Relaxed structures: amorphous La63Nb37 oxide

A learned potential made each cell by melting and quenching, and DFT then relaxed it at 0 K.

A cell of the glass, with its volume free (La23Nb13O67), relaxed in r2SCAN+rVV10:
103
Lattice="11.6488 0 0 0 11.6488 0 0 0 11.6488" pbc="T T T"
O 5.742 1.812 0.148
O 0.468 2.919 0.1
La 10.57 1.351 0.285
La 9.205 5.192 0.373
La 2.233 9.935 0.602
La 4.865 4.284 0.725
La 6.108 9.372 0.706
O 2.33 5.048 0.842
O 0.835 7.585 0.944
O 3.742 8.398 1.316
O 8.146 1.09 1.356
La 2.114 2.544 1.676
O 9.638 3.19 1.742
O 6.957 4.03 1.711
O 10.44 10.93 1.703
O 3.216 0.312 2.017
Nb 1.191 5.927 2.014
O 8.43 6.416 2.127
O 11.007 5.733 2.196
La 10.489 8.449 2.175
O 8.209 9.057 2.279
O 6.019 7.694 2.423
O 5.853 11.019 2.402
O 0.294 1.427 2.463
Nb 7.925 2.705 2.521
O 4.406 2.667 2.679
Nb 4.24 7.325 2.749
O 1.02 9.866 2.713
O 4.373 5.439 2.848
Nb 4.741 0.77 3.036
O 1.334 4.284 3.264
Nb 11.491 11.387 3.3
O 2.068 6.96 3.368
La 8.165 11.115 3.36
Nb 7.8 7.394 3.529
O 6.619 1.631 3.645
La 10.803 3.355 3.833
O 9.999 1.034 4.043
O 8.404 3.545 4.12
O 4.128 8.304 4.311
O 10.339 10.162 4.302
O 9.471 7.476 4.418
La 5.652 4.095 4.476
O 6.73 6.226 4.593
O 4.296 0.496 4.843
O 7.178 9.039 4.817
La 1.993 9.197 4.889
O 1.034 11.462 4.918
La 1.98 5.291 5.304
O 3.295 3.3 5.822
O 11.283 4.864 5.843
O 8.061 11.408 5.834
O 0.076 2.301 5.99
O 4.428 5.551 6.021
O 0.929 7.462 6.072
La 5.436 7.598 6.196
La 10.414 0.227 6.349
La 2.365 1.226 6.448
Nb 7.95 9.52 6.525
La 6.068 0.804 6.653
La 10.211 6.911 6.658
O 5.888 3.196 6.782
O 3.415 8.965 6.802
O 7.823 7.695 7.12
Nb 10.73 3.486 7.242
O 9.305 2.227 7.34
O 9.635 9.713 7.395
Nb 4.119 4.138 7.529
O 6.489 10.103 7.521
O 4.154 0.237 7.839
O 9.47 4.89 7.76
O 2.529 5.226 7.806
O 0.806 11.526 7.784
La 2.084 7.584 8.13
O 3.264 2.75 8.458
La 7.623 3.636 8.582
O 4.85 7.401 8.578
O 0.138 3.219 8.669
O 11.214 7.664 8.848
O 5.371 4.8 8.894
La 4.555 9.785 8.862
O 6.527 1.364 9.241
O 2.199 9.686 9.439
Nb 0.694 10.949 9.573
O 10.492 11.488 9.818
Nb 6.081 6.636 9.883
La 9.243 9.445 9.967
O 7.599 5.487 10.15
La 4.035 1.186 10.169
La 1.585 4.251 10.175
O 1.779 6.742 10.244
O 6.862 8.341 10.218
O 8.567 2.54 10.673
Nb 0.013 7.289 10.683
O 1.561 0.363 10.833
O 11.177 5.48 10.813
O 0.06 9.45 10.796
Nb 7.301 1.172 11.028
O 7.678 10.956 11.007
O 4.415 10.552 11.09
O 3.325 2.99 11.269
O 5.175 6.459 11.434
O 9.839 7.694 11.522

A cell of the glass, with its volume free (La21Nb13O64), relaxed in r2SCAN+rVV10:
98
Lattice="11.2812 0 0 0 11.2812 0 0 0 11.2812" pbc="T T T"
O 5.288 0.526 0.113
La 3.91 5.165 0.053
O 10.198 6.208 0.099
La 3.663 9.666 0.193
O 2.433 0.414 0.306
O 10.578 0.795 0.398
O 8.02 7.829 0.73
Nb 6.928 9.353 0.666
O 10.581 3.718 0.923
O 3.789 2.736 1.358
Nb 0.381 5.482 1.371
O 5.334 8.566 1.413
O 8.101 2.208 1.512
O 7.997 5.071 1.522
La 1.028 2.011 1.575
O 1.263 7.168 1.597
O 10.301 9.022 1.586
O 4.263 5.545 2.206
La 5.979 1.503 2.344
Nb 9.178 3.539 2.259
O 7.088 10.428 2.264
O 2.67 9.087 2.432
La 9.338 11.267 2.381
Nb 0.663 8.781 2.464
O 4.184 0.052 2.556
O 1.323 4.281 2.554
O 0.841 10.692 2.788
O 10.34 5.675 2.858
O 10.259 2.08 3.064
La 8.834 7.565 3.181
La 4.404 7.482 3.387
Nb 2.853 10.7 3.609
O 2.149 1.509 3.737
La 3.39 3.935 3.701
O 8.696 3.988 4.056
O 6.679 7.609 4.077
O 0.134 8.117 4.092
O 7.382 1.087 4.229
O 5.584 3.06 4.31
O 9.022 9.712 4.326
O 3.961 9.463 4.645
O 2.078 5.963 4.974
La 6.838 5.235 5.08
La 11.164 5.337 5.107
La 6.749 9.978 5.066
O 4.556 5.707 5.179
O 1.854 10.851 5.304
O 4.768 0.527 5.378
La 9.192 2.098 5.544
O 0.091 3.091 5.539
O 9.062 6.657 5.454
Nb 1.351 1.636 5.555
O 10.879 0.616 5.802
Nb 6.045 1.816 5.799
O 2.729 3.05 5.794
La 10.903 9.66 5.975
O 7.356 3.383 6.441
Nb 3.12 5.859 6.611
O 7.293 0.548 6.665
La 3.455 10.245 6.939
O 1.862 1.136 7.339
O 7.072 6.214 7.322
O 3.153 7.596 7.308
O 5.782 9.444 7.255
Nb 8.901 6.78 7.428
O 5.358 2.161 7.55
O 10.066 5.318 7.481
O 9.508 8.539 7.482
O 1.758 4.98 7.588
O 4.5 5.126 7.814
O 1.262 9.489 7.831
La 3.198 2.991 8.107
La 6.681 3.867 8.697
La 5.39 7.579 8.674
La 6.154 0.052 8.881
O 0.377 7.095 9.111
Nb 1.915 8.13 9.133
O 3.56 9.459 9.148
O 3.837 0.785 9.184
O 10.099 10.827 9.157
O 10.565 2.163 9.299
O 8.53 7.068 9.421
La 1.18 0.299 9.458
O 7.732 1.658 9.536
La 11.158 4.559 9.484
O 8.64 4.395 10.017
Nb 9.401 0.965 10.141
O 4.766 3.245 10.116
O 3.32 7.143 10.116
O 2.058 2.527 10.197
La 10.053 8.624 10.328
O 6.044 9.31 10.251
O 6.301 5.803 10.43
O 1.236 9.222 10.573
Nb 3.833 1.713 10.964
Nb 8.132 5.83 11.052
O 1.48 5.041 11.158
O 8.318 10.576 11.159
